Relaxed structures from a DFT study of cyclo[C(C)CCHCHCHCH] adsorbed on Ru(10-15)

They can include metastable forms and reference structures, such as a clean host or a free molecule. Learned potentials proposed many of the starting structures, and made any amorphous part.

A slab (C7H4Ru80), relaxed in rev-vdW-DF2 with the first 40 atoms held:
91
Lattice="12.5651 0 0 -1.1695 10.7792 0 0 0 25" pbc="T T F"
Ru 6.883 0.747 6
Ru 6.591 3.442 6
Ru 6.299 6.136 6
Ru 6.006 8.831 6
Ru 0.308 0.034 6.134
Ru 0.016 2.728 6.134
Ru -0.276 5.423 6.134
Ru -0.569 8.118 6.134
Ru 4.544 1.856 6.803
Ru 4.252 4.551 6.803
Ru 3.96 7.246 6.803
Ru 3.667 9.941 6.803
Ru 10.535 1.143 6.937
Ru 10.242 3.838 6.937
Ru 9.95 6.533 6.937
Ru 9.657 9.227 6.937
Ru 2.498 0.271 7.607
Ru 2.205 2.966 7.607
Ru 1.913 5.661 7.607
Ru 1.621 8.355 7.607
Ru 8.196 2.252 7.741
Ru 7.903 4.947 7.741
Ru 7.611 7.642 7.741
Ru 7.318 10.337 7.741
Ru 0.159 1.381 8.411
Ru -0.134 4.075 8.411
Ru -0.426 6.77 8.411
Ru -0.718 9.465 8.411
Ru 6.149 0.667 8.544
Ru 5.857 3.362 8.544
Ru 5.564 6.057 8.544
Ru 5.272 8.752 8.544
Ru 10.385 2.49 9.214
Ru 10.092 5.185 9.214
Ru 9.8 7.88 9.214
Ru 9.508 10.574 9.214
Ru 3.81 1.777 9.348
Ru 3.518 4.471 9.348
Ru 3.225 7.166 9.348
Ru 2.933 9.861 9.348
Ru 8.328 0.901 9.996
Ru 8.049 3.601 10.025
Ru 7.774 6.294 10.023
Ru 7.474 8.997 10.027
Ru 1.774 0.193 10.107
Ru 1.471 2.888 10.105
Ru 1.183 5.588 10.107
Ru 0.886 8.273 10.113
Ru 5.99 2.01 10.8
Ru 5.689 4.718 10.779
Ru 5.413 7.403 10.796
Ru 5.127 10.084 10.789
Ru 11.999 1.295 10.938
Ru 11.698 3.991 10.95
Ru 11.38 6.681 10.962
Ru 11.078 9.389 10.952
Ru 3.928 0.411 11.631
Ru 3.64 3.118 11.622
Ru 3.35 5.817 11.636
Ru 3.041 8.505 11.63
Ru 9.658 2.441 11.723
Ru 9.039 7.817 11.744
Ru 9.332 5.11 11.796
Ru 8.769 10.479 11.824
Ru 1.624 1.543 12.32
Ru 1.337 4.26 12.329
Ru 1.002 6.933 12.333
Ru 0.702 9.616 12.319
Ru 6.935 6.232 12.468
Ru 6.647 8.854 12.488
Ru 7.433 0.791 12.573
Ru 7.208 3.492 12.553
Ru 12.079 2.647 13.133
Ru 11.701 5.346 13.144
Ru 11.323 8.07 13.098
Ru 11.093 10.723 13.107
C 9.285 1.04 13.225
Ru 5.254 1.931 13.241
Ru 5.01 4.627 13.226
Ru 4.706 7.319 13.234
Ru 4.404 9.998 13.239
C 8.903 3.455 13.703
C 9.677 2.23 13.975
C 9.42 4.72 14.19
H 8.709 5.532 14.373
C 10.859 2.287 14.832
C 10.662 4.789 14.938
C 11.378 3.569 15.212
H 11.142 1.391 15.394
H 10.814 5.642 15.61
H -0.37 3.604 15.935

A slab (C7H4Ru80), relaxed in rev-vdW-DF2 with the first 40 atoms held:
91
Lattice="12.5651 0 0 -1.1695 10.7792 0 0 0 25" pbc="T T F"
Ru 6.883 0.747 6
Ru 6.591 3.442 6
Ru 6.299 6.136 6
Ru 6.006 8.831 6
Ru 0.308 0.034 6.134
Ru 0.016 2.728 6.134
Ru -0.276 5.423 6.134
Ru -0.569 8.118 6.134
Ru 4.544 1.856 6.803
Ru 4.252 4.551 6.803
Ru 3.96 7.246 6.803
Ru 3.667 9.941 6.803
Ru 10.535 1.143 6.937
Ru 10.242 3.838 6.937
Ru 9.95 6.533 6.937
Ru 9.657 9.227 6.937
Ru 2.498 0.271 7.607
Ru 2.205 2.966 7.607
Ru 1.913 5.661 7.607
Ru 1.621 8.355 7.607
Ru 8.196 2.252 7.741
Ru 7.903 4.947 7.741
Ru 7.611 7.642 7.741
Ru 7.318 10.337 7.741
Ru 0.159 1.381 8.411
Ru -0.134 4.075 8.411
Ru -0.426 6.77 8.411
Ru -0.718 9.465 8.411
Ru 6.149 0.667 8.544
Ru 5.857 3.362 8.544
Ru 5.564 6.057 8.544
Ru 5.272 8.752 8.544
Ru 10.385 2.49 9.214
Ru 10.092 5.185 9.214
Ru 9.8 7.88 9.214
Ru 9.508 10.574 9.214
Ru 3.81 1.777 9.348
Ru 3.518 4.471 9.348
Ru 3.225 7.166 9.348
Ru 2.933 9.861 9.348
Ru 8.335 0.908 9.998
Ru 8.057 3.596 10.017
Ru 7.763 6.295 10.01
Ru 7.473 8.994 10.022
Ru 1.768 0.188 10.108
Ru 1.474 2.89 10.108
Ru 1.182 5.581 10.113
Ru 0.891 8.278 10.114
Ru 6.002 2.017 10.793
Ru 5.704 4.719 10.794
Ru 5.41 7.394 10.798
Ru 5.129 10.098 10.794
Ru 11.673 3.988 10.942
Ru 11.382 6.687 10.938
Ru 11.996 1.3 10.958
Ru 11.091 9.39 10.951
Ru 3.928 0.421 11.633
Ru 3.635 3.128 11.641
Ru 3.346 5.819 11.635
Ru 3.053 8.502 11.639
Ru 9.339 5.093 11.742
Ru 9.041 7.799 11.741
Ru 9.655 2.445 11.793
Ru 8.778 10.451 11.767
Ru 1.631 1.544 12.305
Ru 1.299 4.237 12.336
Ru 0.991 6.926 12.32
Ru 0.708 9.614 12.333
Ru 7.23 3.545 12.475
Ru 6.968 6.209 12.475
Ru 6.652 8.868 12.476
Ru 7.477 0.812 12.577
Ru 11.996 2.628 13.127
Ru 11.604 5.357 13.088
Ru 11.31 8.028 13.087
Ru 11.107 10.758 13.15
C 9.352 1.012 13.213
Ru 5.3 1.946 13.231
Ru 5.017 4.637 13.232
Ru 4.728 7.324 13.236
Ru 4.423 10.014 13.231
C 10.016 0.812 14.49
C 11.354 1.336 14.63
H 7.229 10.522 15.444
C 9.419 0.116 15.565
C 12.053 1.066 15.838
H 0.51 1.434 15.955
C 8.956 10.683 16.74
C 11.445 0.364 16.876
H 8.485 10.139 17.56
H 11.998 0.168 17.796

A slab (C7H4Ru80), relaxed in rev-vdW-DF2 with the first 40 atoms held:
91
Lattice="12.5651 0 0 -1.1695 10.7792 0 0 0 25" pbc="T T F"
Ru 6.883 0.747 6
Ru 6.591 3.442 6
Ru 6.299 6.136 6
Ru 6.006 8.831 6
Ru 0.308 0.034 6.134
Ru 0.016 2.728 6.134
Ru -0.276 5.423 6.134
Ru -0.569 8.118 6.134
Ru 4.544 1.856 6.803
Ru 4.252 4.551 6.803
Ru 3.96 7.246 6.803
Ru 3.667 9.941 6.803
Ru 10.535 1.143 6.937
Ru 10.242 3.838 6.937
Ru 9.95 6.533 6.937
Ru 9.657 9.227 6.937
Ru 2.498 0.271 7.607
Ru 2.205 2.966 7.607
Ru 1.913 5.661 7.607
Ru 1.621 8.355 7.607
Ru 8.196 2.252 7.741
Ru 7.903 4.947 7.741
Ru 7.611 7.642 7.741
Ru 7.318 10.337 7.741
Ru 0.159 1.381 8.411
Ru -0.134 4.075 8.411
Ru -0.426 6.77 8.411
Ru -0.718 9.465 8.411
Ru 6.149 0.667 8.544
Ru 5.857 3.362 8.544
Ru 5.564 6.057 8.544
Ru 5.272 8.752 8.544
Ru 10.385 2.49 9.214
Ru 10.092 5.185 9.214
Ru 9.8 7.88 9.214
Ru 9.508 10.574 9.214
Ru 3.81 1.777 9.348
Ru 3.518 4.471 9.348
Ru 3.225 7.166 9.348
Ru 2.933 9.861 9.348
Ru 8.336 0.906 10.024
Ru 8.062 3.596 10.021
Ru 7.756 6.3 10.011
Ru 7.454 8.986 10.015
Ru 1.767 0.192 10.116
Ru 1.475 2.892 10.108
Ru 1.187 5.581 10.11
Ru 0.898 8.283 10.115
Ru 5.998 2.012 10.788
Ru 5.711 4.712 10.794
Ru 5.387 7.372 10.757
Ru 5.125 10.099 10.798
Ru 11.384 6.696 10.931
Ru 11.981 1.302 10.97
Ru 11.676 3.989 10.957
Ru 11.095 9.394 10.953
Ru 3.936 0.427 11.63
Ru 3.64 3.128 11.644
Ru 3.34 5.825 11.643
Ru 3.061 8.508 11.637
Ru 9.332 5.128 11.721
Ru 9.067 7.774 11.728
Ru 9.653 2.451 11.774
Ru 8.786 10.481 11.759
Ru 1.625 1.552 12.328
Ru 1.302 4.232 12.329
Ru 0.99 6.923 12.316
Ru 0.717 9.621 12.335
Ru 7.222 3.548 12.471
Ru 6.959 6.229 12.465
Ru 6.66 8.855 12.545
Ru 7.563 0.914 12.682
Ru 11.623 5.397 13.093
Ru 11.328 8.023 13.089
Ru 11.122 10.739 13.147
Ru 5.301 1.948 13.233
Ru 12.011 2.707 13.182
Ru 5.009 4.649 13.228
Ru 4.717 7.339 13.229
Ru 4.38 10.039 13.238
C 7.605 10.178 13.54
C 9.303 1.607 13.739
C 9.798 0.249 14.027
C 9.92 2.691 14.445
H 9.428 3.662 14.532
C 9.81 10.764 14.83
C 11.718 1.152 15.248
C 11.147 2.47 15.157
H 9.893 9.82 15.379
H 11.53 3.255 15.815
H 0.011 1.02 15.908
